Relaxed structures from a DFT study of Al on Ti's site in a stack of monoclinic HfO2(010) between TiN(001) electrodes with 3.7 more O per nm²

They can include metastable forms and reference structures, such as a clean host or a free molecule. Learned potentials proposed many of the starting structures, and made any amorphous part.

A periodic cell (AlHf56N60O120Ti59), relaxed in r2SCAN:
296
Lattice="10.59 0 0 3.6134 10.0883 0 -0.6001 1.0899 30.2853" pbc="T T T"
Ti 4.945 3.273 -0.001
N 8.748 0.359 0.051
N 4.669 1.215 0.106
N 11.134 2.061 0.1
N 7.017 2.895 0.107
N 2.93 3.758 0.066
N 9.383 4.549 0.122
N 11.789 6.223 0.079
N 7.654 7.097 0.097
N 3.517 7.976 0.073
N 10.009 8.758 0.142
N 5.906 9.666 0.095
N 5.298 5.444 0.163
N 6.718 0.796 2.126
N 2.602 1.646 2.115
N 9.081 2.472 2.119
N 4.968 3.316 2.125
N 11.455 4.156 2.109
N 3.234 5.855 2.122
N 9.707 6.661 2.121
N 5.596 7.545 2.114
N 12.066 8.352 2.116
N 7.964 9.204 2.148
N 3.842 10.052 2.111
Ti 8.771 0.365 2.167
Ti 4.665 1.199 2.188
Ti 11.135 2.063 2.165
Ti 7.024 2.907 2.192
Ti 2.911 3.749 2.172
Ti 9.393 4.563 2.187
N 7.336 4.998 2.152
Ti 5.295 5.436 2.201
Ti 11.765 6.243 2.184
Ti 7.65 7.104 2.197
Ti 3.534 7.969 2.182
Ti 10.011 8.77 2.197
Ti 5.903 9.643 2.179
Ti 4.964 3.319 4.249
Ti 5.592 7.534 4.243
Ti 12.068 8.366 4.247
N 8.772 0.375 4.275
Ti 6.723 0.795 4.285
N 4.659 1.219 4.276
Ti 2.596 1.652 4.269
N 11.138 2.063 4.275
Ti 9.092 2.474 4.259
N 7.027 2.896 4.284
N 2.913 3.747 4.269
Ti 11.456 4.158 4.259
N 9.398 4.571 4.28
Ti 7.338 4.983 4.307
N 5.284 5.424 4.277
Ti 3.229 5.849 4.278
N 11.762 6.26 4.277
Ti 9.705 6.665 4.267
N 7.65 7.099 4.27
N 3.536 7.954 4.268
N 10.017 8.778 4.282
Ti 7.964 9.208 4.303
N 5.905 9.631 4.266
Ti 3.844 10.059 4.292
Ti 5.282 5.416 6.348
Ti 7.641 7.085 6.345
Ti 8.777 0.372 6.383
N 6.718 0.792 6.435
Ti 4.653 1.242 6.364
N 2.6 1.64 6.421
Ti 0.55 2.081 6.382
N 9.091 2.471 6.434
Ti 7.031 2.885 6.375
N 4.964 3.325 6.403
Ti 2.902 3.763 6.368
N 11.456 4.172 6.425
Ti 9.416 4.552 6.374
N 7.343 4.977 6.439
N 3.227 5.864 6.416
Ti 11.756 6.271 6.368
N 9.7 6.67 6.419
N 5.596 7.525 6.396
Ti 3.532 7.963 6.352
N 12.069 8.366 6.42
Ti 10.027 8.772 6.369
N 7.967 9.208 6.427
Ti 5.909 9.616 6.355
N 3.851 10.055 6.428
N 8.779 0.368 8.445
N 4.642 1.228 8.444
N 2.887 3.787 8.403
N 11.737 6.274 8.442
N 7.641 7.072 8.385
N 3.541 7.974 8.423
N 5.913 9.633 8.442
N 0.58 2.127 8.493
N 7.032 2.861 8.457
N 9.475 4.538 8.467
N 5.275 5.423 8.454
N 10.011 8.754 8.481
Ti 7.989 9.253 8.546
Ti 6.758 0.853 8.573
Ti 2.569 1.59 8.554
Ti 7.295 4.906 8.581
Ti 3.27 5.952 8.555
Ti 9.64 6.616 8.565
Ti 5.708 7.509 8.64
Ti 3.822 9.967 8.578
Ti 9.195 2.499 8.669
Ti 4.848 3.35 8.652
Al 11.529 4.268 8.698
Ti 11.978 8.35 8.722
O 4.799 3.276 10.455
O 1.199 4.263 10.518
O 7.301 4.511 10.493
O 3.213 6.374 10.46
O 9.261 6.645 10.461
O 5.806 7.586 10.453
O 8.175 9.329 10.515
O 6.994 0.914 10.572
O 2.376 1.509 10.551
O 9.403 2.261 10.585
O 11.734 8.554 10.614
O 3.617 9.856 10.557
Hf 0.748 2.481 11.402
Hf 6.402 2.731 11.426
Hf 9.784 8.36 11.44
Hf 4.2 8.028 11.467
Hf 12.419 10.467 11.635
Hf 7.104 10.475 11.882
Hf 2.54 5.247 11.982
Hf 8.073 5.629 11.968
O 5.065 1.5 12.536
O 10.27 1.433 12.785
O 4.116 6.532 12.797
O 9.546 6.818 12.842
O 5.635 9.159 12.773
O 10.976 9.27 12.933
O 7.664 1.708 13
O 1.129 3.918 12.984
O 6.515 4.095 12.97
O 9.083 4.287 13.029
O 2.964 9.044 12.962
O 3.743 4.086 13.089
O 8.331 9.153 13.053
O 2.319 1.568 13.15
O 12.15 6.503 13.179
O 6.843 6.602 13.181
Hf 5.228 5.386 14.004
Hf 10.547 5.437 14.021
Hf 4.404 10.407 14.026
Hf 9.715 10.518 14.018
Hf 7.906 3.223 14.448
Hf 12.322 8.205 14.443
Hf 2.56 3.145 14.502
Hf 7.051 8.187 14.456
O 6.219 2.117 15.148
O 0.915 2.016 15.239
O 5.375 7.11 15.184
O 10.701 7.115 15.233
O 9.333 4.533 15.539
O 3.168 9.55 15.502
O 5.845 9.573 15.516
O 8.496 9.597 15.526
O 11.126 9.609 15.535
O 1.371 4.539 15.559
O 4.036 4.527 15.561
O 6.687 4.558 15.573
O 3.58 2.04 15.86
O 8.835 2.063 15.853
O 2.714 7.099 15.855
O 8.015 7.118 15.867
Hf 10.534 3.134 16.607
Hf 5.254 3.153 16.613
Hf 4.4 8.168 16.596
Hf 9.704 8.204 16.605
Hf 2.644 5.413 17.043
Hf 7.108 10.45 17.034
Hf 12.388 10.464 17.042
Hf 7.945 5.42 17.054
O 5.194 1.435 17.742
O 10.463 1.435 17.758
O 4.342 6.479 17.752
O 9.638 6.49 17.755
O 1.211 4.025 18.084
O 6.508 4.031 18.096
O 3.015 9.065 18.144
O 5.667 9.071 18.063
O 10.965 9.082 18.076
O 3.86 4.019 18.159
O 9.15 4.027 18.163
O 8.314 9.068 18.153
O 2.546 1.435 18.486
O 7.836 1.446 18.494
O 6.994 6.484 18.494
O 12.293 6.48 18.495
Hf 5.286 5.411 19.199
Hf 10.581 5.414 19.195
Hf 4.448 10.452 19.185
Hf 9.744 10.463 19.198
Hf 2.585 3.146 19.626
Hf 7.882 3.158 19.64
Hf 7.043 8.2 19.625
Hf 12.338 8.195 19.629
O 0.88 2.075 20.331
O 6.171 2.086 20.34
O 5.335 7.126 20.33
O 10.627 7.129 20.329
O 1.365 4.528 20.748
O 4.016 4.542 20.671
O 9.315 4.545 20.681
O 3.18 9.583 20.663
O 5.821 9.579 20.73
O 8.47 9.592 20.665
O 11.119 9.585 20.74
O 6.662 4.539 20.763
O 3.522 2.087 21.083
O 8.843 2.086 21.067
O 2.691 7.12 21.07
O 7.987 7.13 21.072
Hf 10.531 3.145 21.783
Hf 5.222 3.161 21.79
Hf 4.384 8.19 21.77
Hf 9.685 8.196 21.78
Hf 2.625 5.405 22.219
Hf 7.93 5.442 22.228
Hf 7.075 10.457 22.211
Hf 12.385 10.476 22.217
O -0.12 1.459 22.973
O 5.135 1.484 22.967
O 4.314 6.491 22.958
O 9.616 6.511 22.968
O 1.204 4 23.29
O 3.834 4.013 23.299
O 6.485 4.036 23.31
O 9.162 4.06 23.323
O 2.996 9.077 23.287
O 5.641 9.053 23.253
O 8.293 9.082 23.261
O 10.958 9.072 23.264
O 7.801 1.507 23.587
O 1.631 6.493 23.594
O 6.953 6.499 23.64
O 2.497 1.406 23.678
Hf 9.77 10.466 24.32
Hf 5.277 5.422 24.369
Hf 10.598 5.404 24.382
Hf 4.423 10.389 24.379
Hf 2.614 3.093 24.808
Hf 7.927 3.205 24.799
Hf 7.098 8.224 24.817
Hf 12.374 8.171 24.804
O 5.483 7.009 25.641
O 10.765 7.106 25.64
O 6.407 1.946 25.687
O 8.581 9.527 25.729
O 1.053 1.815 25.827
O 3.998 4.459 25.772
O 3.247 9.323 25.798
O 11.203 9.687 25.837
O 1.353 4.341 25.895
O 9.365 4.57 25.864
O 5.815 9.513 25.855
O 9.039 2.094 26.042
O 2.778 6.796 25.993
O 8.206 7.08 26.029
O 6.693 4.45 26.053
O 3.655 2.023 26.287
Hf 9.778 8.36 26.831
Hf 5.224 3.139 26.945
Hf 4.259 7.984 26.86
Hf 10.505 3.15 27.198
Hf 7.957 1.046 27.409
Hf 2.54 5.25 27.392
Hf 8.13 5.581 27.362
Hf 5.935 10.877 27.397
O 9.894 1.263 28.242
O 11.192 5.049 28.222
O 6.339 2.018 28.279
O 1.724 2.602 28.258
O 8.715 3.76 28.273
O 4.155 4.281 28.314
O 5.031 9.103 28.336
O 11.087 9.357 28.298
O 6.524 6.025 28.374
O 3.073 6.967 28.37
O 9.116 7.239 28.364
O 7.532 10.34 28.379
Ti 10.948 5.264 30.139
Ti 6.629 6.107 30.186
Ti 7.469 10.278 30.187
Ti 3.154 11.126 30.151
Ti 6.145 1.93 30.276
Ti 1.966 2.674 30.255
Ti 8.504 3.637 30.254
Ti 2.691 6.997 30.26
Ti 9.067 7.671 30.263
Ti 5.028 8.708 30.258
Ti 11.412 9.372 30.251

A periodic cell (AlHf56N60O120Ti59), relaxed in r2SCAN:
296
Lattice="10.59 0 0 3.6134 10.0883 0 -0.6001 1.0899 30.2853" pbc="T T T"
N 8.739 0.371 0.036
N 2.925 3.77 0.041
N 4.661 1.227 0.09
N 11.125 2.068 0.078
N 7.009 2.904 0.089
N 9.366 4.563 0.096
N 11.775 6.241 0.068
N 7.644 7.108 0.091
N 3.512 7.982 0.063
N 10 8.768 0.13
N 5.896 9.678 0.077
N 5.288 5.461 0.152
N 6.708 0.811 2.115
N 2.592 1.661 2.099
Ti 11.128 2.067 2.139
N 9.071 2.485 2.102
N 4.959 3.331 2.114
Ti 2.905 3.754 2.143
N 11.447 4.166 2.075
N 7.327 5.011 2.138
N 3.222 5.863 2.115
N 9.696 6.676 2.112
N 5.583 7.556 2.106
N 12.056 8.365 2.11
N 7.952 9.219 2.136
N 3.831 10.064 2.097
Ti 8.758 0.382 2.154
Ti 4.655 1.22 2.174
Ti 7.015 2.933 2.17
Ti 9.377 4.579 2.158
Ti 5.28 5.446 2.191
Ti 11.755 6.259 2.167
Ti 7.64 7.108 2.189
Ti 3.518 7.983 2.174
Ti 10.005 8.774 2.18
Ti 5.892 9.659 2.164
Ti 9.086 2.498 4.237
Ti 4.956 3.334 4.232
Ti 11.443 4.175 4.2
N 7.631 7.121 4.247
Ti 5.569 7.55 4.241
Ti 12.059 8.376 4.24
N 8.764 0.39 4.257
Ti 6.714 0.821 4.279
N 4.646 1.238 4.262
Ti 2.585 1.671 4.252
N 11.129 2.071 4.259
N 7.02 2.912 4.27
N 2.904 3.757 4.262
N 9.386 4.59 4.27
Ti 7.327 4.997 4.294
N 5.271 5.437 4.269
Ti 3.211 5.854 4.271
N 11.747 6.274 4.272
Ti 9.698 6.673 4.279
N 3.52 7.961 4.266
N 10.002 8.803 4.253
Ti 7.946 9.233 4.277
N 5.89 9.647 4.253
Ti 3.833 10.06 4.264
Ti 4.646 1.27 6.342
N 11.44 4.179 6.302
Ti 5.254 5.415 6.344
Ti 7.581 7.13 6.298
Ti 10.007 8.854 6.324
Ti 5.887 9.636 6.341
Ti 8.787 0.409 6.355
N 6.716 0.833 6.411
N 2.591 1.656 6.406
Ti 11.137 2.129 6.383
N 9.095 2.493 6.425
Ti 7.041 2.901 6.374
N 4.965 3.336 6.374
Ti 2.85 3.783 6.417
Ti 9.438 4.538 6.399
N 7.334 5.004 6.424
N 3.196 5.855 6.436
Ti 11.743 6.225 6.384
N 9.668 6.72 6.356
N 5.563 7.536 6.394
Ti 3.52 7.944 6.356
N 12.051 8.388 6.411
N 7.941 9.247 6.406
N 3.841 10.049 6.395
Ti 9.527 6.909 8.321
N 8.793 0.412 8.438
N 4.646 1.246 8.447
N 0.564 1.951 8.433
N 7.028 2.904 8.435
N 2.984 3.727 8.387
N 7.605 7.131 8.403
N 3.506 7.96 8.422
N 5.899 9.644 8.436
Ti 6.75 0.853 8.533
Ti 2.541 1.686 8.534
N 9.389 4.591 8.462
N 5.251 5.427 8.456
N 11.672 6.382 8.459
N 9.989 8.847 8.459
Ti 7.928 9.325 8.535
Ti 9.262 2.443 8.644
Ti 7.301 4.908 8.566
Ti 3.222 5.851 8.557
Ti 5.654 7.502 8.62
Ti 3.846 9.974 8.576
Ti 4.889 3.346 8.654
Ti 12.015 8.403 8.652
Al 10.779 5.176 9.573
O 9.653 6.443 10.389
O 5.775 7.603 10.445
O 4.808 3.297 10.475
O 7.321 4.533 10.498
O 3.194 6.336 10.483
O 8.218 9.244 10.531
O 7.046 0.969 10.555
O 2.395 1.522 10.563
O 9.499 2.287 10.585
O 11.759 8.581 10.586
O 3.632 9.854 10.562
O 11.779 4.323 10.671
Hf 6.39 2.72 11.428
Hf 4.169 8.01 11.445
Hf 9.86 8.29 11.42
Hf 0.804 2.454 11.475
Hf 12.433 10.477 11.609
Hf 7.117 10.422 11.868
Hf 8.069 5.554 12.023
Hf 2.629 5.236 12.063
O 5.076 1.467 12.518
O 10.291 1.418 12.802
O 4.156 6.517 12.819
O 9.545 6.779 12.801
O 5.642 9.139 12.782
O 10.97 9.24 12.905
O 7.681 1.681 13.013
O 6.578 4.1 12.971
O 9.135 4.242 13.046
O 2.968 9.034 12.969
O 1.192 3.897 13.055
O 3.819 4.047 13.142
O 8.331 9.135 13.077
O 2.34 1.546 13.154
O 12.17 6.493 13.193
O 6.866 6.584 13.209
Hf 5.269 5.371 14.043
Hf 10.58 5.412 14.046
Hf 4.424 10.378 14.038
Hf 9.721 10.492 14.01
Hf 2.59 3.115 14.536
Hf 7.931 3.181 14.465
Hf 7.066 8.181 14.471
Hf 12.341 8.197 14.454
O 6.229 2.099 15.144
O 5.392 7.093 15.209
O 10.702 7.107 15.217
O 0.94 1.993 15.258
O 9.357 4.512 15.548
O 3.185 9.532 15.513
O 5.859 9.559 15.531
O 8.512 9.583 15.541
O 11.143 9.596 15.528
O 1.392 4.524 15.582
O 4.059 4.513 15.594
O 6.714 4.532 15.579
O 3.606 2.013 15.882
O 8.856 2.04 15.867
O 2.722 7.084 15.866
O 8.031 7.102 15.875
Hf 5.275 3.13 16.631
Hf 10.555 3.115 16.626
Hf 4.412 8.153 16.616
Hf 9.718 8.19 16.612
Hf 2.663 5.398 17.064
Hf 7.965 5.405 17.066
Hf 7.125 10.427 17.055
Hf 12.403 10.443 17.056
O 5.212 1.415 17.757
O 10.476 1.417 17.772
O 4.354 6.467 17.77
O 9.659 6.473 17.755
O 1.228 4.009 18.098
O 6.527 4.017 18.103
O 5.682 9.055 18.075
O 10.981 9.067 18.077
O 3.879 4 18.174
O 9.167 4.011 18.17
O 3.029 9.048 18.154
O 8.332 9.046 18.163
O 2.56 1.42 18.496
O 7.852 1.432 18.5
O 1.716 6.466 18.507
O 7.011 6.469 18.502
Hf 5.303 5.395 19.214
Hf 10.597 5.401 19.208
Hf 4.464 10.438 19.201
Hf 9.763 10.447 19.213
Hf 2.6 3.133 19.639
Hf 7.897 3.144 19.649
Hf 7.058 8.184 19.637
Hf 12.353 8.181 19.642
O 0.896 2.062 20.343
O 6.187 2.072 20.348
O 5.351 7.111 20.341
O 10.639 7.118 20.335
O 4.029 4.53 20.679
O 9.327 4.532 20.686
O 3.193 9.569 20.671
O 5.835 9.565 20.737
O 8.483 9.579 20.671
O 11.134 9.572 20.744
O 1.377 4.516 20.754
O 6.676 4.526 20.766
O 3.539 2.073 21.087
O 8.859 2.072 21.069
O 2.706 7.106 21.075
O 8.002 7.116 21.076
Hf 5.233 3.15 21.799
Hf 10.542 3.135 21.793
Hf 4.396 8.178 21.782
Hf 9.697 8.185 21.791
Hf 2.636 5.393 22.23
Hf 7.94 5.432 22.237
Hf 7.086 10.447 22.221
Hf 12.397 10.467 22.227
O -0.112 1.449 22.979
O 5.144 1.474 22.972
O 4.321 6.481 22.965
O 9.624 6.501 22.973
O 1.213 3.992 23.293
O 3.843 3.999 23.298
O 6.494 4.028 23.311
O 9.172 4.05 23.326
O 5.651 9.044 23.258
O 3.007 9.067 23.291
O 8.304 9.072 23.265
O 10.969 9.066 23.266
O 7.808 1.504 23.585
O 1.637 6.486 23.593
O 6.961 6.492 23.64
O 2.504 1.398 23.679
Hf 9.782 10.461 24.325
Hf 5.287 5.411 24.377
Hf 10.607 5.396 24.389
Hf 4.433 10.38 24.387
Hf 2.619 3.085 24.814
Hf 7.933 3.202 24.806
Hf 7.105 8.217 24.823
Hf 12.384 8.161 24.809
O 5.49 7.004 25.638
O 10.773 7.103 25.639
O 6.412 1.946 25.686
O 8.589 9.525 25.73
O 1.057 1.812 25.826
O 4 4.449 25.765
O 3.258 9.311 25.802
O 11.214 9.686 25.834
O 1.354 4.339 25.891
O 9.363 4.568 25.863
O 5.824 9.511 25.859
O 9.045 2.087 26.037
O 2.783 6.782 25.992
O 8.218 7.072 26.024
O 6.694 4.45 26.051
O 3.655 2.015 26.289
Hf 9.79 8.363 26.826
Hf 5.22 3.138 26.943
Hf 4.261 7.965 26.863
Hf 10.502 3.155 27.204
Hf 7.963 1.053 27.415
Hf 2.521 5.242 27.408
Hf 8.133 5.584 27.37
Hf 5.921 10.877 27.403
O 9.905 1.266 28.237
O 1.733 2.625 28.245
O 11.167 5.055 28.211
O 6.331 2.014 28.273
O 8.696 3.745 28.26
O 4.158 4.291 28.304
O 5.024 9.099 28.332
O 11.089 9.362 28.291
O 6.517 6.046 28.359
O 3.056 6.971 28.364
O 9.107 7.258 28.356
O 7.52 10.344 28.376
Ti 1.962 2.684 30.24
Ti 8.491 3.642 30.241
Ti 10.935 5.273 30.163
Ti 6.619 6.125 30.176
Ti 9.059 7.686 30.241
Ti 5.011 8.717 30.245
Ti 7.457 10.288 30.186
Ti 3.15 11.137 30.153
Ti 6.134 1.942 30.262
Ti 4.336 4.372 30.277
Ti 2.682 7.013 30.251
Ti 11.402 9.384 30.25
